Relaxed crystal structures

B8AsP (R3m), relaxed in r2SCAN+rVV10:
{"group": "R3m", "cell": {"a": 6.19, "c": 43.837}, "sites": [["B", "9b", -0.1033, 0.1033, 0.0307], ["B", "9b", 0.1514, -0.1514, 0.0061], ["B", "9b", -0.1514, 0.1514, 0.9916], ["B", "9b", 0.0966, -0.0966, 0.9675], ["B", "9b", -0.1033, 0.1033, 0.7875], ["B", "9b", 0.1501, -0.1501, 0.763], ["B", "9b", -0.1497, 0.1497, 0.7479], ["B", "9b", 0.1031, -0.1031, 0.7233], ["B", "9b", -0.0985, 0.0985, 0.5433], ["B", "9b", 0.1551, -0.1551, 0.5195], ["B", "9b", -0.1511, 0.1511, 0.5048], ["B", "9b", 0.1037, -0.1037, 0.4804], ["B", "9b", -0.1628, 0.1628, 0.5799], ["B", "3a", 0, 0, 0.9072], ["As", "3a", 0, 0, 0.3502], ["As", "3a", 0, 0, 0.6483], ["As", "3a", 0, 0, 0.1067], ["As", "3a", 0, 0, 0.4049], ["As", "3a", 0, 0, 0.1612], ["P", "3a", 0, 0, 0.8635], ["P", "3a", 0, 0, 0.597], ["P", "9b", 0.1628, -0.1628, 0.9257]]}

B6As2P (Fddd), relaxed in r2SCAN+rVV10:
{"group": "Fddd", "origin": 1, "cell": {"a": 8.287, "b": 5.935, "c": 35.896}, "sites": [["B", "32h", 0.1107, 0.0024, 0.0399], ["B", "32h", -0.002, 0.2343, 0.0248], ["B", "32h", 0.1741, 0.1561, 0], ["P", "16g", 0, 0, 0.5551], ["As", "32h", 0.2524, 0.0363, 0.0881]]}

Si2B11As (Cm), relaxed in r2SCAN+rVV10:
{"group": "Cm", "cell": {"a": 8.824, "b": 6.157, "c": 5.601, "beta": 115.31}, "sites": [["Si", "2a", -0.014, 0, 0.35], ["B", "2a", 0.0246, 0, 0.7241], ["B", "4b", -0.1665, 0.1656, 0.0049], ["B", "4b", 0.1771, 0.1559, 0.998], ["B", "2a", -0.1753, 0, 0.7362], ["B", "2a", 0.1924, 0, 0.2741], ["B", "4b", 0.0601, 0.2396, 0.1796], ["B", "4b", -0.0413, 0.2313, 0.8352], ["Si", "2a", 0.6114, 0, 0.4099], ["As", "2a", 0.4145, 0, 0.6015]]}

BeSi3B21As3 (P1), relaxed in r2SCAN+rVV10:
{"group": "P1", "cell": {"a": 5.608, "b": 11.008, "c": 5.391, "alpha": 69.47, "beta": 69.25, "gamma": 69}, "sites": [["Si", "1a", 0.35, 0.007, 0.014], ["B", "1a", 0.7223, 0.9906, 0.9781], ["B", "1a", 0.0034, 0.1632, 0.0025], ["B", "1a", 0.0038, -0.0016, 0.3372], ["B", "1a", 0.9976, 0.9909, 0.6695], ["B", "1a", 0.9935, 0.8433, 0.9744], ["B", "1a", 0.735, 0.0859, 0.1796], ["B", "1a", 0.275, 0.9044, 0.8079], ["B", "1a", 0.1802, 0.0881, 0.7008], ["B", "1a", 0.1765, 0.8522, 0.1766], ["B", "1a", 0.8338, 0.1352, 0.8123], ["B", "1a", 0.8329, 0.9056, 0.2743], ["Si", "1a", 0.4084, 0.1918, 0.3905], ["As", "1a", 0.5988, 0.2874, 0.5871], ["Si", "1a", 0.3456, 0.4974, 0.0175], ["B", "1a", 0.7186, 0.4786, 0.9769], ["Be", "1a", 1.0002, 0.6691, 0.0059], ["B", "1a", -0.0009, 0.4907, 0.336], ["B", "1a", 0.9935, 0.4801, 0.6678], ["B", "1a", 0.9965, 0.3277, 0.9813], ["B", "1a", 0.7357, 0.5752, 0.1736], ["B", "1a", 0.2727, 0.3972, 0.8073], ["B", "1a", 0.174, 0.5786, 0.7027], ["B", "1a", 0.1766, 0.3439, 0.1813], ["B", "1a", 0.8306, 0.6248, 0.8103], ["B", "1a", 0.8307, 0.3975, 0.2758], ["As", "1a", 0.404, 0.6875, 0.3871], ["As", "1a", 0.6024, 0.7885, 0.5897]]}

BeSi3B21As3 (P1), relaxed in r2SCAN+rVV10:
{"group": "P1", "cell": {"a": 5.675, "b": 10.991, "c": 5.388, "alpha": 68.66, "beta": 69, "gamma": 68.7}, "sites": [["Si", "1a", 0.35, 0.007, 0.014], ["B", "1a", 0.7197, 0.9827, 0.9974], ["B", "1a", -0.0051, 0.1519, 0.0261], ["B", "1a", 0.0019, -0.0086, 0.3522], ["B", "1a", 0.9984, 0.9853, 0.6824], ["B", "1a", 0.9956, 0.84, 0.9965], ["B", "1a", 0.7241, 0.0787, 0.2048], ["B", "1a", 0.2729, 0.8991, 0.8244], ["B", "1a", 0.1768, 0.0861, 0.7046], ["B", "1a", 0.1772, 0.8474, 0.1978], ["B", "1a", 0.8328, 0.1265, 0.8315], ["B", "1a", 0.8325, 0.8993, 0.2949], ["Be", "1a", 0.4155, 0.1784, 0.4095], ["As", "1a", 0.5879, 0.2702, 0.6043], ["Si", "1a", 0.3694, 0.4488, 0.0628], ["B", "1a", 0.7218, 0.464, 1.002], ["Si", "1a", 1.0198, 0.652, 0.0368], ["B", "1a", -0.0037, 0.4707, 0.3675], ["B", "1a", 0.9933, 0.4669, 0.6927], ["B", "1a", 0.9932, 0.3132, 1.0104], ["B", "1a", 0.7259, 0.5605, 0.2028], ["B", "1a", 0.2688, 0.3809, 0.8282], ["B", "1a", 0.1791, 0.5614, 0.7232], ["B", "1a", 0.1667, 0.3188, 0.2245], ["B", "1a", 0.8248, 0.6127, 0.8259], ["B", "1a", 0.8253, 0.3815, 0.3075], ["As", "1a", 0.4011, 0.6784, 0.4098], ["As", "1a", 0.5985, 0.7817, 0.6091]]}

BeSi7B55As7 (P1), relaxed in r2SCAN+rVV10:
{"group": "P1", "cell": {"a": 8.805, "b": 8.312, "c": 10.578, "alpha": 112.15, "beta": 92, "gamma": 73.32}, "sites": [["Be", "1a", 0.0815, 0.0698, 0.8606], ["Si", "1a", 0.6838, 0.6703, 0.6611], ["Si", "1a", 0.2872, 0.2689, 0.4589], ["Si", "1a", 0.8816, 0.8744, 0.2605], ["Si", "1a", 0.4861, 0.4668, 0.0585], ["B", "1a", 0.9193, 0.9459, 0.1102], ["B", "1a", 0.5205, 0.5449, 0.9103], ["B", "1a", 0.1157, 0.1416, 0.7169], ["B", "1a", 0.7204, 0.7446, 0.511], ["B", "1a", 0.32, 0.3446, 0.309], ["B", "1a", 0.1984, 0.8769, 0.9308], ["B", "1a", 0.8011, 0.4665, 0.7299], ["B", "1a", 0.4004, 0.0684, 0.5327], ["B", "1a", 0.001, 0.6692, 0.3309], ["B", "1a", 0.6012, 0.2669, 0.1311], ["B", "1a", 0.1353, 0.1294, 0.0566], ["B", "1a", 0.7341, 0.7363, 0.8653], ["B", "1a", 0.3342, 0.3325, 0.6646], ["B", "1a", 0.9342, 0.9351, 0.4644], ["B", "1a", 0.5346, 0.5339, 0.2642], ["B", "1a", 0.8547, 0.8768, 0.9378], ["B", "1a", 0.4533, 0.4746, 0.739], ["B", "1a", 0.0527, 0.0768, 0.5407], ["B", "1a", 0.6538, 0.6754, 0.3388], ["B", "1a", 0.2531, 0.2721, 0.1366], ["B", "1a", 0.7929, 0.1246, 0.0617], ["B", "1a", 0.3895, 0.7271, 0.865], ["B", "1a", 0.9916, 0.3211, 0.6627], ["B", "1a", 0.5916, 0.9238, 0.4635], ["B", "1a", 0.1908, 0.5239, 0.2626], ["B", "1a", 0.1214, 0.9491, 0.1034], ["B", "1a", 0.7214, 0.5481, 0.9025], ["B", "1a", 0.3195, 0.1468, 0.7064], ["B", "1a", 0.9218, 0.7486, 0.5036], ["B", "1a", 0.5221, 0.3476, 0.3047], ["B", "1a", 0.8696, 0.056, 0.8886], ["B", "1a", 0.4625, 0.6547, 0.6919], ["B", "1a", 0.0626, 0.2549, 0.4889], ["B", "1a", 0.6605, 0.8556, 0.2892], ["B", "1a", 0.2625, 0.4545, 0.09], ["B", "1a", 0.0272, 0.8558, 0.8375], ["B", "1a", 0.6236, 0.4437, 0.6322], ["B", "1a", 0.2227, 0.0459, 0.4339], ["B", "1a", 0.8241, 0.647, 0.2348], ["B", "1a", 0.4234, 0.244, 0.0323], ["B", "1a", 0.9372, 0.217, 0.0179], ["B", "1a", 0.5276, 0.8279, 0.8247], ["B", "1a", 0.1291, 0.4236, 0.6226], ["B", "1a", 0.7275, 0.0276, 0.425], ["B", "1a", 0.3283, 0.6261, 0.2233], ["B", "1a", 0.0553, 0.7837, 0.9734], ["B", "1a", 0.6552, 0.3796, 0.7726], ["B", "1a", 0.2508, 0.9854, 0.5757], ["B", "1a", 0.8556, 0.5804, 0.3736], ["B", "1a", 0.4547, 0.1794, 0.1731], ["B", "1a", 0.9639, 0.1528, 0.1576], ["B", "1a", 0.5614, 0.7537, 0.9611], ["B", "1a", 0.16, 0.3484, 0.7574], ["B", "1a", 0.762, 0.9534, 0.5602], ["B", "1a", 0.3615, 0.5521, 0.3581], ["Si", "1a", 0.4686, 0.0821, 0.8358], ["As", "1a", 0.0715, 0.6854, 0.6395], ["Si", "1a", 0.6699, 0.282, 0.4358], ["As", "1a", 0.2771, 0.8838, 0.2335], ["As", "1a", 0.8736, 0.4772, 0.0347], ["As", "1a", 0.7074, 0.1192, 0.7614], ["As", "1a", 0.3103, 0.7225, 0.559], ["As", "1a", 0.906, 0.3189, 0.3582], ["Si", "1a", 0.5141, 0.9218, 0.1572], ["As", "1a", 0.1104, 0.5218, 0.9573]]}

Si2B6As (Ccce), relaxed in r2SCAN+rVV10:
{"group": "Ccce", "origin": 1, "cell": {"a": 8.516, "b": 6.146, "c": 16.443}, "sites": [["B", "16i", 0.1071, -0.0008, 0.0873], ["B", "16i", -0.0021, 0.2275, 0.0532], ["B", "16i", 0.174, 0.1555, 0.0004], ["As", "8g", 0, 0, 0.6227], ["Si", "16i", 0.2506, 0.0607, 0.1834]]}

SiB6As (P-1), relaxed in r2SCAN+rVV10:
{"group": "P-1", "cell": {"a": 5.302, "b": 5.256, "c": 13.225, "alpha": 82.53, "beta": 82.5, "gamma": 71.13}, "sites": [["B", "2i", 0.0457, 0.0456, 0.4346], ["B", "2i", 0.2569, 0.2567, 0.417], ["B", "2i", 0.9332, 0.3845, 0.3803], ["B", "2i", 0.3823, 0.9317, 0.3802], ["B", "2i", 0.8452, 0.1523, 0.317], ["B", "2i", 0.1504, 0.8454, 0.3175], ["B", "2i", 0.1908, 0.5058, 0.3117], ["B", "2i", 0.5047, 0.1901, 0.3112], ["B", "2i", 0.9637, 0.4183, 0.247], ["B", "2i", 0.4116, 0.9583, 0.247], ["B", "2i", 0.0914, 0.0906, 0.2058], ["B", "2i", 0.3046, 0.307, 0.2028], ["As", "2i", 0.6344, 0.6352, 0.4614], ["As", "2i", 0.7082, 0.7086, 0.1597], ["Si", "2i", 0.5399, 0.4174, 0.0834], ["Si", "2i", 0.9169, 0.0368, 0.0845]]}

Si4B30As4P (P-1), relaxed in r2SCAN+rVV10:
{"group": "P-1", "cell": {"a": 5.289, "b": 5.252, "c": 30.918, "alpha": 86.94, "beta": 86.93, "gamma": 70.83}, "sites": [["B", "2i", 0.0393, 0.0394, 0.4734], ["B", "2i", 0.2492, 0.2487, 0.4674], ["B", "2i", 0.912, 0.3747, 0.4518], ["B", "2i", 0.3728, 0.9108, 0.4517], ["B", "2i", 0.8221, 0.1295, 0.4245], ["B", "2i", 0.1278, 0.8223, 0.4246], ["B", "2i", 0.1638, 0.4824, 0.4227], ["B", "2i", 0.4817, 0.1629, 0.4225], ["B", "2i", 0.9285, 0.3853, 0.3951], ["B", "2i", 0.3794, 0.9234, 0.3951], ["B", "2i", 0.0526, 0.0514, 0.3775], ["B", "2i", 0.2642, 0.2667, 0.3766], ["P", "2i", 0.6219, 0.6226, 0.4846], ["As", "2i", 0.6623, 0.6624, 0.3578], ["Si", "2i", 0.481, 0.3607, 0.3259], ["Si", "2i", 0.8602, 0.9793, 0.3262], ["B", "2i", 0.8216, 0.821, 0.1067], ["B", "2i", 0.6124, 0.6125, 0.1139], ["B", "2i", 0.9421, 0.4888, 0.1294], ["B", "2i", 0.4909, 0.9434, 0.1294], ["B", "2i", 0.0386, 0.7305, 0.1562], ["B", "2i", 0.7323, 0.0382, 0.156], ["B", "2i", 0.6938, 0.3785, 0.1584], ["B", "2i", 0.3794, 0.6947, 0.1586], ["B", "2i", 0.9309, 0.4749, 0.1858], ["B", "2i", 0.4809, 0.9361, 0.1857], ["B", "2i", 0.808, 0.8093, 0.2032], ["B", "2i", 0.5957, 0.5934, 0.2045], ["As", "2i", 0.2279, 0.2275, 0.0944], ["As", "2i", 0.1982, 0.198, 0.223], ["Si", "2i", 0.3784, 0.4998, 0.2551], ["Si", "2i", 0.9997, 0.8816, 0.2546], ["B", "2i", 0.8921, 0.891, 0.0514], ["B", "2i", 0.1008, 0.1011, 0.0428], ["B", "2i", 0.7714, 0.2218, 0.028], ["B", "2i", 0.2212, 0.7706, 0.0279], ["B", "2i", 0.6707, 0.979, 0.0025], ["B", "2i", 0.9793, 0.6702, 0.0025], ["As", "2i", 0.4864, 0.4869, 0.0624]]}
